Relaxed structures from a DFT study of an O vacancy holding one H in amorphous In-Ga-Zn oxide (In:Ga:Zn = 10:1:1)

They can include metastable forms and reference structures, such as a clean host or a free molecule. Learned potentials proposed many of the starting structures, and made any amorphous part.

A periodic cell (Ga6HIn60O104Zn6, charge +1), relaxed in HSE06:
177
Lattice="13.2396 0 0 0 13.2396 0 0 0 13.2396" pbc="T T T"
O 12.756 6.029 0.049
Zn 9.125 12.045 0.113
In 6.281 9.622 0.413
O 7.167 11.644 0.412
In 8.425 3.271 0.472
O 1.279 3.579 0.539
O 4.992 7.82 0.534
In 0.787 7.92 0.588
In 2.13 11.47 0.602
O 11.298 12.547 0.726
O 9.626 1.641 0.808
O 6.193 0.888 0.872
In 5.937 5.923 0.986
O 7.919 6.124 1.075
O 1.635 0.379 1.208
O 3.593 2.735 1.176
In 11.051 5.52 1.218
O 2.527 6.782 1.199
O 6.488 3.677 1.307
In 9.463 8.469 1.313
O 3.945 12.206 1.271
O 2.184 9.506 1.444
In 3.021 4.757 1.539
O 0.214 11.128 1.485
O 12.305 1.767 1.568
O 7.668 9.146 1.855
O 9.401 4.107 2.128
In 12.945 13.067 2.13
In 7.278 12.945 2.213
In 0.323 3.286 2.349
In 3.71 8.338 2.284
O 5.121 9.991 2.277
In 3.092 1.319 2.566
In 10.503 2.426 2.605
O 10.268 6.881 2.638
O 0.002 7.904 2.565
O 10.56 9.728 2.565
O 4.873 5.279 2.804
O 11.88 4.314 2.892
H 9.209 0.533 3.025
Ga 4.379 11.585 2.99
Ga 5.815 3.64 3.068
O 1.676 4.825 3.2
In 0.963 9.856 3.199
In 8.675 5.612 3.328
O 8.621 1.185 3.433
Zn 6.559 8.986 3.431
In 9.158 11.009 3.357
O 1.475 2.161 3.672
O 4.897 2.227 3.657
O 5.96 12.356 3.733
In 11.493 8.299 3.761
O 2.892 10.74 3.919
O 3.548 13.153 3.887
In 0.958 6.638 4.043
O 7.585 7.14 4.122
O 4.893 8.045 4.065
O 2.244 8.222 4.074
O 0.365 12.8 4.08
O 11.142 1.326 4.193
O 6.976 4.401 4.316
O 7.795 9.932 4.62
O 12.741 9.876 4.63
In 5.693 6.245 4.767
In 5.344 0.735 5.032
O 12.285 6.68 4.967
In 1.832 3.717 5.108
O 9.586 4.713 5.1
In 12.929 1.208 5.24
In 11.625 4.729 5.191
O 10.069 11.702 5.213
In 2.158 12.35 5.224
In 9.68 0.484 5.435
In 3.548 9.271 5.376
O 10.373 8.662 5.532
O 13.025 3.287 5.568
In 8.367 8.136 5.849
O 7.542 13.221 5.842
O 1.492 5.649 5.851
In 8.02 3.649 6.039
O 4.453 5.143 6.073
In 7.126 11.24 6.101
In 11.392 10.417 6.198
O 5.209 10.341 6.27
O 3.952 0.048 6.457
O 6.245 2.327 6.46
O 2.917 2.72 6.473
O 6.496 7.191 6.515
O 1.023 0.266 6.652
O 2.504 10.774 6.659
O 9.157 2.042 6.791
Zn 11.563 7.467 6.801
O 11.599 0.559 6.881
In 2.983 6.211 7.092
O 3.735 8.066 7.105
In 4.701 3.449 7.293
O 7.704 9.64 7.311
O 11.58 5.496 7.428
O 12.624 9.081 7.415
O 9.55 7.403 7.658
In 5.674 8.781 7.714
In 4.276 11.647 7.743
In 7.353 0.9 7.756
Zn 1.243 9.923 7.819
In 2.566 1.109 7.854
O 7.872 4.692 7.862
Zn 6.535 6.058 8.076
O 6.399 12.248 8.132
Ga 12.939 13.156 8.083
O 10.54 10.709 8.326
In 10.655 1.9 8.399
In 9.695 5.504 8.536
In 13.119 4.806 8.615
O 0.16 11.417 8.703
O 12.676 2.824 8.763
O 1.881 5.562 8.798
In 9.033 9.126 8.794
O 5.114 4.891 8.909
O 3.631 2.57 8.967
O 8.974 0.517 9.117
O 6.941 7.763 9.118
O 4.888 10.126 9.224
O 3.606 12.972 9.199
O 1.006 0.674 9.302
O 6.56 1.988 9.407
O 2.074 9.207 9.43
O 11.707 0.412 9.55
O 9.946 3.546 9.487
In 12.131 9.672 9.458
In 10.23 12.155 9.942
O 12.886 7.753 9.955
In 6.409 11.291 10.068
In 3.166 4.199 10.25
O 8.39 10.735 10.209
In 4.651 1.172 10.264
In 6.501 3.902 10.283
In 1.64 7.372 10.253
Ga 13.177 1.898 10.359
O 10.358 8.763 10.401
O 12.438 5.121 10.617
O 9.952 5.978 10.582
In 0.673 12.204 10.659
In 8.007 1.049 10.923
In 3.428 9.754 10.948
Ga 10.792 4.168 11.028
In 6.168 7.508 10.958
O 4.195 7.639 10.967
O 1.484 2.974 11.061
O 12.016 11.19 11.063
O 6.25 13.11 11.088
O 4.764 3.22 11.279
O 6.913 5.605 11.371
O 2.243 5.677 11.46
In 11.595 7.28 11.499
O 11.836 2.665 11.59
Zn 9.025 9.508 11.631
O 2.154 11.299 11.781
O 9.59 13.174 11.771
O 0.233 0.642 11.909
O 7.44 2.755 11.937
O 5.189 10.56 11.966
In 0.518 4.59 12.145
O 3.878 0.892 12.24
O 2.135 8.242 12.172
O 7.554 8.35 12.214
In 8.661 6.198 12.289
Ga 3.471 6.927 12.641
O 9.975 4.446 12.741
In 1.948 1.669 12.792
O 12.523 8.805 12.762
In 11.303 1.085 12.855
In 5.308 12.569 12.956
O 4.318 5.269 13.145
O 10.25 7.192 13.137
In 5.273 2.529 13.193
O 9.803 10.221 13.193
In 11.869 10.668 13.208

A periodic cell (Ga6HIn60O104Zn6, charge +1), relaxed in r2SCAN:
177
Lattice="13.2396 0 0 0 13.2396 0 0 0 13.2396" pbc="T T T"
In 11.81 10.641 0.038
O 4.932 7.811 0.381
In 6.148 9.599 0.401
In 8.465 3.57 0.476
In 0.817 7.944 0.549
O 1.157 3.528 0.553
In 2.137 11.411 0.635
O 7.054 11.605 0.561
O 9.473 1.687 0.703
O 6.13 0.926 0.917
O 8.008 5.793 0.896
O 11.304 12.619 0.855
In 6.006 6.012 1.037
O 3.547 2.735 1.094
O 2.469 6.705 1.105
O 1.674 0.376 1.217
In 11.13 5.646 1.261
In 9.376 8.546 1.34
O 3.933 12.188 1.319
O 6.494 3.695 1.41
H 10.48 12.594 1.372
O 2.208 9.441 1.481
O 0.18 11.174 1.479
In 3.164 4.768 1.608
O 12.132 1.795 1.72
O 7.412 8.638 1.72
O 9.677 4.118 2.217
In 13.097 13.171 2.196
O 5.064 9.926 2.283
In 7.336 13.12 2.313
In 0.233 3.343 2.392
In 3.736 8.107 2.356
O 13.168 7.917 2.516
O 10.528 9.837 2.517
In 3.15 1.35 2.56
O 10.189 6.974 2.646
In 10.062 2.115 2.657
O 4.739 5.904 2.71
O 12.262 4.893 2.987
Ga 4.374 11.536 3.022
Ga 6.511 2.966 3.119
O 1.83 4.761 3.231
In 0.978 9.779 3.209
O 7.948 1.76 3.28
In 8.734 5.574 3.394
Zn 6.528 8.994 3.417
In 9.225 11.176 3.44
O 1.414 2.094 3.619
O 4.934 2.223 3.646
In 11.45 8.361 3.761
O 5.963 12.32 3.799
In 0.818 6.513 3.934
O 2.837 10.729 3.945
O 3.512 13.14 3.891
O 7.577 7.104 4.106
O 2.207 8.084 4.073
O 4.91 8.16 4.224
O 0.274 12.781 4.169
O 10.917 1.289 4.281
O 6.994 4.373 4.29
O 7.813 9.961 4.505
O 12.732 9.904 4.618
In 5.643 6.209 4.676
O 12.239 6.802 5.042
In 5.252 0.727 5.058
In 1.842 3.661 5.081
O 9.591 4.76 5.199
In 11.649 4.807 5.221
In 12.834 1.207 5.259
O 10.117 11.68 5.292
In 2.114 12.353 5.252
In 3.478 9.251 5.391
O 12.977 3.258 5.487
O 10.331 8.723 5.528
In 9.713 0.41 5.702
In 8.344 8.121 5.814
O 1.325 5.564 5.865
O 7.619 13.207 5.855
O 4.344 5.116 5.968
In 7.057 11.237 6.007
In 7.997 3.649 6.064
O 5.162 10.352 6.274
In 11.434 10.404 6.251
O 2.924 2.622 6.416
O 3.889 0.002 6.483
O 6.213 2.298 6.46
O 6.463 7.144 6.492
O 0.963 0.278 6.702
O 2.453 10.77 6.679
Zn 11.529 7.485 6.822
O 11.555 0.557 6.937
O 9.129 2.08 6.893
In 2.892 6.227 6.981
In 4.66 3.469 7.246
O 3.664 8.074 7.152
O 7.691 9.653 7.24
O 11.566 5.477 7.433
O 12.627 9.072 7.443
O 9.548 7.403 7.634
In 5.654 8.764 7.676
In 7.328 0.891 7.777
Zn 1.208 9.921 7.833
In 4.237 11.611 7.78
In 2.548 1.086 7.892
O 7.815 4.66 7.937
Zn 6.509 6.077 8.077
O 6.37 12.253 8.13
Ga 12.927 13.158 8.14
O 10.528 10.711 8.344
In 10.646 1.942 8.477
In 9.675 5.501 8.521
In 13.153 4.813 8.579
O 12.682 2.817 8.755
O 1.908 5.569 8.779
In 8.992 9.132 8.777
O 0.125 11.416 8.76
O 3.629 2.565 8.942
O 5.08 4.906 8.863
O 8.974 0.52 9.147
O 6.985 7.812 9.086
O 4.894 10.096 9.234
O 3.612 12.953 9.249
O 1.007 0.662 9.376
O 6.574 1.985 9.424
O 2.042 9.27 9.438
In 12.138 9.677 9.504
O 11.704 0.427 9.595
O 9.893 3.564 9.557
O 12.921 7.752 9.937
In 10.218 12.157 9.953
In 6.39 11.319 10.075
In 6.55 3.937 10.204
In 3.204 4.224 10.214
In 1.701 7.373 10.203
In 4.664 1.188 10.282
O 8.39 10.767 10.272
Ga 13.192 1.922 10.386
O 10.364 8.757 10.381
O 10.025 6.026 10.546
O 12.495 5.122 10.588
In 0.629 12.215 10.742
O 4.146 7.576 10.845
In 6.127 7.531 10.911
In 8.029 1.157 10.951
Ga 10.836 4.232 11.027
In 3.41 9.761 10.956
O 1.503 2.973 11.053
O 11.956 11.224 11.147
O 4.802 3.228 11.234
O 6.984 5.66 11.22
O 6.314 13.128 11.157
O 2.278 5.669 11.463
In 11.658 7.274 11.51
O 11.839 2.704 11.567
Zn 9.063 9.438 11.62
O 2.149 11.315 11.812
O 9.589 13.191 11.801
O 0.153 0.665 12.006
O 7.458 2.869 11.964
O 5.166 10.598 11.957
O 2.172 8.264 12.138
O 3.867 0.895 12.234
In 0.549 4.608 12.157
In 8.702 6.305 12.187
O 7.554 8.344 12.158
Ga 3.481 6.871 12.602
O 12.565 8.864 12.71
In 1.964 1.713 12.819
O 10.117 4.553 12.751
In 11.272 1.218 12.891
Zn 8.685 11.941 12.929
In 5.257 12.62 12.996
O 4.425 5.216 13.145
O 10.244 7.324 13.136
In 5.32 2.647 13.191
O 12.764 6.126 13.199
O 9.712 10.314 13.193

A periodic cell (Ga6HIn60O104Zn6, charge +1), relaxed in HSE06:
177
Lattice="13.2396 0 0 0 13.2396 0 0 0 13.2396" pbc="T T T"
In 11.802 10.648 0.019
In 6.136 9.608 0.412
O 1.086 3.461 0.508
In 8.446 3.573 0.465
O 4.906 7.847 0.457
In 0.816 7.929 0.566
In 2.121 11.409 0.615
O 7.035 11.598 0.566
O 9.48 1.709 0.711
O 7.977 5.762 0.791
O 11.299 12.617 0.833
O 6.104 0.906 0.92
O 3.529 2.785 1.103
In 6.022 6.07 1.066
O 2.484 6.714 1.132
O 1.68 0.387 1.21
In 11.108 5.617 1.243
In 9.358 8.519 1.341
O 3.915 12.154 1.294
O 6.491 3.676 1.414
H 10.491 12.6 1.366
O 2.193 9.455 1.483
O 0.176 11.193 1.465
O 12.122 1.769 1.733
In 3.233 4.81 1.664
O 7.391 8.591 1.705
O 9.619 4.115 2.213
In 13.111 13.176 2.185
O 5.08 9.962 2.308
In 7.314 13.122 2.334
In 0.232 3.339 2.361
In 3.737 8.165 2.358
In 3.126 1.389 2.549
O 13.193 7.902 2.531
O 10.481 9.793 2.538
O 10.19 6.944 2.631
In 10.045 2.126 2.667
O 4.797 5.874 2.743
O 12.207 4.819 2.955
Ga 4.357 11.566 3.017
Ga 6.518 2.975 3.128
O 1.815 4.777 3.21
In 0.981 9.782 3.206
O 7.934 1.748 3.271
Zn 6.537 9.005 3.413
In 9.231 11.175 3.444
In 8.778 5.552 3.46
O 1.417 2.133 3.601
O 4.923 2.248 3.639
In 11.457 8.332 3.741
O 5.932 12.369 3.821
In 0.87 6.54 3.949
O 3.475 13.166 3.862
O 2.835 10.746 3.952
O 7.613 7.082 4.133
O 2.227 8.119 4.064
O 4.916 8.158 4.209
O 0.279 12.823 4.162
O 10.896 1.341 4.307
O 7.026 4.353 4.321
O 7.816 9.972 4.511
O 12.73 9.882 4.591
In 5.67 6.223 4.699
In 5.183 0.76 5.046
O 12.269 6.775 5.016
In 1.841 3.665 5.069
O 9.643 4.704 5.202
In 11.684 4.791 5.197
O 10.198 11.683 5.248
In 12.818 1.217 5.266
In 2.105 12.359 5.25
In 3.493 9.265 5.386
O 13.004 3.258 5.508
O 10.345 8.685 5.515
In 9.745 0.391 5.718
O 1.398 5.58 5.831
In 8.35 8.134 5.827
O 7.7 13.159 5.905
O 4.4 5.134 6.013
In 7.05 11.237 6.009
In 8.029 3.623 6.071
In 11.437 10.37 6.222
O 5.163 10.364 6.279
O 2.934 2.645 6.412
O 3.856 0.002 6.461
O 6.204 2.261 6.462
O 6.471 7.175 6.494
O 0.96 0.283 6.7
O 2.454 10.774 6.676
Zn 11.547 7.472 6.81
O 11.564 0.566 6.939
O 9.129 2.057 6.911
In 2.922 6.219 7.001
O 3.682 8.068 7.12
In 4.677 3.46 7.249
O 7.699 9.666 7.233
O 11.597 5.493 7.437
O 12.618 9.082 7.443
O 9.549 7.418 7.646
In 5.649 8.78 7.669
In 7.329 0.881 7.782
In 4.234 11.63 7.771
In 2.537 1.101 7.882
O 7.863 4.692 7.874
Zn 1.227 9.924 7.861
Zn 6.536 6.073 8.066
O 6.348 12.267 8.137
Ga 12.926 13.153 8.14
O 10.517 10.72 8.35
In 10.639 1.936 8.493
In 9.699 5.517 8.518
In 13.146 4.789 8.595
O 12.682 2.803 8.754
O 1.893 5.57 8.771
In 8.989 9.149 8.771
O 0.126 11.409 8.773
O 3.624 2.569 8.939
O 5.098 4.884 8.862
O 6.962 7.841 9.065
O 8.957 0.531 9.173
O 4.885 10.118 9.225
O 3.609 12.985 9.217
O 0.996 0.656 9.37
O 6.553 1.978 9.43
O 2.087 9.212 9.43
O 9.938 3.595 9.527
In 12.106 9.686 9.49
O 11.686 0.402 9.575
O 12.912 7.793 9.984
In 10.197 12.163 9.959
In 6.375 11.322 10.069
In 6.506 3.909 10.236
In 3.187 4.205 10.209
In 1.673 7.362 10.229
In 4.644 1.187 10.287
O 8.365 10.763 10.264
Ga 13.191 1.921 10.386
O 10.345 8.768 10.38
O 10.073 6.03 10.545
O 12.528 5.099 10.596
In 0.61 12.216 10.741
In 6.149 7.514 10.883
O 4.182 7.612 10.917
In 7.996 1.135 10.964
O 1.497 2.977 11.043
Ga 10.858 4.23 11.023
In 3.412 9.747 10.958
O 7.057 5.666 11.077
O 11.949 11.218 11.145
O 6.282 13.119 11.155
O 4.773 3.226 11.264
O 11.8 2.657 11.536
O 2.301 5.667 11.451
In 11.649 7.305 11.538
Zn 9.037 9.438 11.621
O 2.121 11.291 11.798
O 9.553 13.181 11.807
O 0.158 0.66 11.991
O 7.442 2.85 11.966
O 5.152 10.595 11.962
In 8.714 6.291 12.143
O 2.155 8.24 12.149
O 3.851 0.898 12.237
In 0.578 4.629 12.163
O 7.538 8.325 12.151
Ga 3.493 6.888 12.629
O 10.123 4.537 12.745
In 1.944 1.704 12.8
O 12.547 8.857 12.771
In 11.259 1.233 12.911
Zn 8.687 11.927 12.962
In 5.245 12.613 12.997
O 10.223 7.313 13.134
In 5.304 2.634 13.22
O 4.454 5.269 13.172
O 12.758 6.121 13.2
O 9.71 10.296 13.199

A periodic cell (Ga6HIn60O104Zn6, charge +1), relaxed in r2SCAN:
177
Lattice="13.2396 0 0 0 13.2396 0 0 0 13.2396" pbc="T T T"
Zn 9.313 12.264 0.171
In 6.067 9.424 0.33
In 8.454 3.451 0.452
O 4.919 7.7 0.462
O 1.159 3.549 0.57
In 0.787 7.934 0.551
In 2.136 11.413 0.646
O 7.402 11.781 0.632
O 9.444 1.586 0.708
O 11.293 12.605 0.731
O 6.138 0.886 0.937
In 5.915 5.831 1.037
O 7.931 5.971 1.039
O 3.512 2.682 1.095
O 2.428 6.687 1.099
H 7.618 10.941 1.126
O 1.586 0.352 1.207
In 11.108 5.63 1.27
In 9.475 8.614 1.323
O 3.923 12.232 1.339
O 6.488 3.665 1.364
O 2.228 9.42 1.47
O 0.202 11.103 1.494
In 3.05 4.72 1.587
O 12.105 1.807 1.703
O 7.621 9.354 1.704
In 12.936 13.081 2.129
O 9.615 4.107 2.16
O 5.067 9.937 2.219
In 0.195 3.322 2.398
In 3.71 8.072 2.364
In 3.062 1.302 2.548
O 13.176 7.896 2.532
In 7.345 13.209 2.453
In 10.073 2.112 2.632
O 10.193 7.001 2.637
O 10.565 9.856 2.592
O 4.66 5.832 2.727
O 12.182 4.836 2.986
Ga 4.371 11.534 3.025
Ga 6.464 3.01 3.124
O 1.763 4.755 3.245
In 0.982 9.766 3.194
O 7.934 1.854 3.311
In 8.667 5.63 3.292
Zn 6.555 9.064 3.379
In 9.246 11.191 3.471
O 1.376 2.097 3.649
O 4.901 2.222 3.605
In 11.464 8.356 3.785
O 5.922 12.339 3.845
O 2.853 10.712 3.932
O 3.464 13.14 3.909
In 0.821 6.521 3.977
O 7.535 7.211 3.989
O 2.22 8.073 4.085
O 0.233 12.773 4.108
O 4.919 8.192 4.177
O 10.907 1.354 4.291
O 6.952 4.432 4.261
In 5.628 6.239 4.646
O 7.807 9.993 4.559
O 12.795 9.861 4.664
In 5.152 0.769 5.066
In 1.818 3.662 5.099
O 9.539 4.818 5.12
O 12.234 6.777 5.051
In 12.848 1.223 5.198
In 11.594 4.789 5.19
In 2.057 12.313 5.229
O 10.203 11.697 5.287
In 3.49 9.246 5.392
O 12.962 3.277 5.512
O 10.336 8.723 5.545
In 9.749 0.414 5.712
In 8.335 8.154 5.782
O 1.351 5.57 5.89
O 7.681 13.197 5.867
In 8.006 3.658 6.005
O 4.396 5.154 6.025
In 7.042 11.259 6.055
O 5.156 10.34 6.303
In 11.468 10.398 6.258
O 6.21 2.299 6.427
O 2.987 2.602 6.355
O 6.493 7.156 6.44
O 3.867 13.212 6.498
O 0.964 0.291 6.647
O 2.443 10.747 6.666
Zn 11.506 7.468 6.829
O 11.573 0.602 6.92
O 9.137 2.112 6.875
In 2.906 6.229 7.015
O 3.694 8.072 7.158
In 4.679 3.473 7.257
O 7.68 9.652 7.275
O 11.521 5.461 7.426
O 12.627 9.044 7.456
O 9.541 7.405 7.64
In 5.675 8.755 7.686
In 7.339 0.912 7.751
Zn 1.2 9.895 7.82
In 4.21 11.589 7.795
In 2.555 1.088 7.851
O 7.81 4.643 7.896
Zn 6.489 6.039 7.996
O 6.342 12.274 8.114
Ga 12.929 13.178 8.1
O 10.553 10.718 8.341
In 10.642 1.961 8.465
In 9.642 5.506 8.535
In 13.123 4.843 8.574
O 0.152 11.435 8.699
O 12.667 2.849 8.769
O 1.892 5.572 8.79
In 9.023 9.136 8.777
O 3.622 2.563 8.923
O 5.097 4.903 8.895
O 8.974 0.509 9.114
O 6.974 7.729 9.059
O 1.016 0.693 9.312
O 4.907 10.091 9.282
O 3.577 12.931 9.261
O 6.561 1.96 9.419
O 2.044 9.259 9.438
In 12.14 9.682 9.504
O 11.721 0.455 9.571
O 9.864 3.557 9.574
O 12.887 7.746 9.931
In 10.245 12.171 9.945
In 6.419 11.333 10.048
In 6.541 3.905 10.229
In 3.18 4.207 10.227
In 1.656 7.374 10.216
O 8.392 10.757 10.204
In 4.652 1.165 10.271
Ga 13.196 1.926 10.365
O 10.34 8.794 10.424
O 12.445 5.148 10.584
O 9.953 6.031 10.57
In 0.711 12.225 10.668
In 8.035 1.092 10.946
In 6.143 7.444 10.873
O 4.168 7.597 10.921
Ga 10.802 4.232 11.034
In 3.414 9.745 10.968
O 1.507 2.982 11.055
O 12.036 11.231 11.075
O 4.78 3.198 11.231
O 6.296 13.102 11.171
O 6.933 5.588 11.361
O 2.236 5.671 11.456
In 11.605 7.287 11.502
O 11.878 2.749 11.613
O 9.669 0.011 11.743
Zn 9.006 9.555 11.65
O 2.178 11.308 11.812
O 0.216 0.675 11.927
O 7.424 2.796 11.962
O 5.193 10.613 12.048
In 0.496 4.583 12.149
O 2.155 8.26 12.141
O 3.878 0.871 12.243
O 7.508 8.354 12.164
In 8.664 6.289 12.268
Ga 3.432 6.835 12.609
O 10.025 4.533 12.745
O 12.542 8.849 12.71
In 1.957 1.699 12.819
In 11.332 1.183 12.871
In 5.282 12.598 13.023
O 4.323 5.148 13.13
In 5.276 2.566 13.183
O 12.727 6.102 13.202
O 10.228 7.295 13.154
O 9.795 10.336 13.181
In 11.888 10.698 13.2

A periodic cell (Ga6HIn60O104Zn6, charge +1), relaxed in HSE06:
177
Lattice="13.2396 0 0 0 13.2396 0 0 0 13.2396" pbc="T T T"
Zn 9.315 12.246 0.17
In 6.057 9.412 0.331
In 8.442 3.453 0.452
O 4.918 7.702 0.53
O 1.147 3.54 0.551
In 0.786 7.928 0.563
In 2.128 11.409 0.627
O 7.406 11.772 0.643
O 9.455 1.607 0.711
O 11.308 12.608 0.71
O 6.123 0.853 0.928
O 7.913 5.925 1.004
O 3.502 2.699 1.104
In 5.909 5.823 1.069
O 2.435 6.697 1.117
H 7.617 10.935 1.131
O 1.59 0.365 1.197
In 11.092 5.613 1.256
In 9.474 8.615 1.325
O 3.905 12.206 1.318
O 6.477 3.64 1.362
O 2.218 9.431 1.47
O 0.207 11.12 1.486
In 3.067 4.736 1.612
O 12.104 1.793 1.709
O 7.611 9.323 1.686
In 12.949 13.089 2.116
O 9.583 4.096 2.157
O 5.074 9.956 2.23
In 0.193 3.321 2.372
In 3.71 8.112 2.364
In 3.039 1.323 2.546
O 13.195 7.892 2.543
In 7.335 13.196 2.46
In 10.066 2.117 2.636
O 10.196 6.984 2.62
O 10.532 9.83 2.621
O 4.681 5.779 2.758
O 12.137 4.78 2.95
Ga 4.359 11.55 3.014
Ga 6.467 3.009 3.13
O 1.738 4.769 3.229
In 0.984 9.773 3.189
O 7.922 1.835 3.288
In 8.685 5.617 3.306
Zn 6.563 9.068 3.377
In 9.247 11.193 3.488
O 1.379 2.129 3.631
O 4.898 2.229 3.607
In 11.47 8.334 3.772
O 5.899 12.371 3.843
O 2.851 10.725 3.938
O 3.44 13.153 3.887
In 0.865 6.549 3.987
O 7.557 7.187 4.003
O 2.235 8.106 4.075
O 0.241 12.81 4.096
O 4.92 8.181 4.16
O 10.891 1.362 4.297
O 6.973 4.414 4.275
O 12.79 9.849 4.641
O 7.807 9.994 4.574
In 5.646 6.242 4.657
In 5.12 0.777 5.05
O 12.261 6.757 5.028
In 1.803 3.667 5.087
O 9.572 4.78 5.095
In 12.831 1.227 5.201
In 11.611 4.785 5.151
In 2.055 12.324 5.226
O 10.242 11.692 5.282
In 3.506 9.258 5.384
O 12.964 3.279 5.502
O 10.345 8.687 5.536
In 9.767 0.4 5.722
In 8.335 8.159 5.79
O 1.416 5.586 5.853
O 7.73 13.163 5.904
In 8.036 3.653 6.004
O 4.458 5.176 6.086
In 7.05 11.253 6.071
In 11.469 10.366 6.234
O 5.162 10.351 6.308
O 6.204 2.277 6.433
O 2.964 2.65 6.379
O 6.499 7.184 6.433
O 3.846 13.229 6.478
O 0.961 0.298 6.642
O 2.45 10.758 6.661
Zn 11.521 7.459 6.822
O 11.579 0.615 6.92
O 9.136 2.097 6.88
In 2.928 6.222 7.029
O 3.705 8.067 7.125
In 4.689 3.462 7.264
O 7.684 9.657 7.284
O 11.544 5.48 7.434
O 12.621 9.06 7.459
O 9.544 7.425 7.659
In 5.666 8.763 7.681
In 7.34 0.916 7.753
In 2.545 1.104 7.844
O 7.86 4.682 7.835
Zn 1.222 9.906 7.844
In 4.213 11.613 7.777
Zn 6.498 6.029 7.975
O 6.335 12.288 8.109
Ga 12.931 13.181 8.101
O 10.55 10.732 8.349
In 10.638 1.963 8.473
In 9.661 5.527 8.54
In 13.112 4.826 8.593
O 0.158 11.438 8.713
O 12.666 2.842 8.772
O 1.872 5.577 8.778
In 9.036 9.16 8.771
O 3.62 2.564 8.929
O 5.118 4.873 8.907
O 6.926 7.728 9.04
O 8.959 0.524 9.133
O 3.582 12.96 9.226
O 1.009 0.696 9.308
O 4.9 10.119 9.274
O 6.547 1.956 9.43
O 2.084 9.207 9.429
O 9.906 3.589 9.547
In 12.121 9.696 9.496
O 11.708 0.444 9.554
In 10.235 12.184 9.945
O 12.877 7.785 9.976
In 6.416 11.339 10.025
In 3.17 4.189 10.227
In 1.628 7.367 10.235
O 8.375 10.756 10.2
In 4.638 1.161 10.274
In 6.5 3.88 10.27
Ga 13.193 1.931 10.37
O 10.33 8.809 10.422
O 12.469 5.134 10.594
O 9.98 6.037 10.58
In 0.698 12.234 10.67
In 6.16 7.427 10.861
In 8.009 1.073 10.957
Ga 10.816 4.237 11.036
O 4.206 7.638 10.996
In 3.416 9.733 10.967
O 1.499 2.99 11.059
O 12.038 11.23 11.072
O 6.274 13.086 11.163
O 4.755 3.187 11.263
O 6.974 5.585 11.301
O 2.258 5.672 11.438
In 11.59 7.319 11.525
O 11.85 2.72 11.599
O 9.646 0.003 11.743
Zn 8.989 9.554 11.653
O 2.156 11.288 11.798
O 0.226 0.678 11.915
O 7.421 2.778 11.967
O 2.137 8.238 12.146
O 5.178 10.602 12.069
O 3.865 0.865 12.241
In 0.521 4.61 12.153
O 7.496 8.342 12.158
In 8.666 6.275 12.262
Ga 3.439 6.846 12.631
O 10.022 4.527 12.744
In 1.948 1.703 12.812
O 12.526 8.846 12.762
In 11.311 1.191 12.883
In 5.266 12.582 13.017
In 5.262 2.534 13.208
O 4.323 5.174 13.151
O 12.716 6.101 13.2
O 10.206 7.294 13.156
O 9.807 10.325 13.181
In 11.891 10.708 13.185
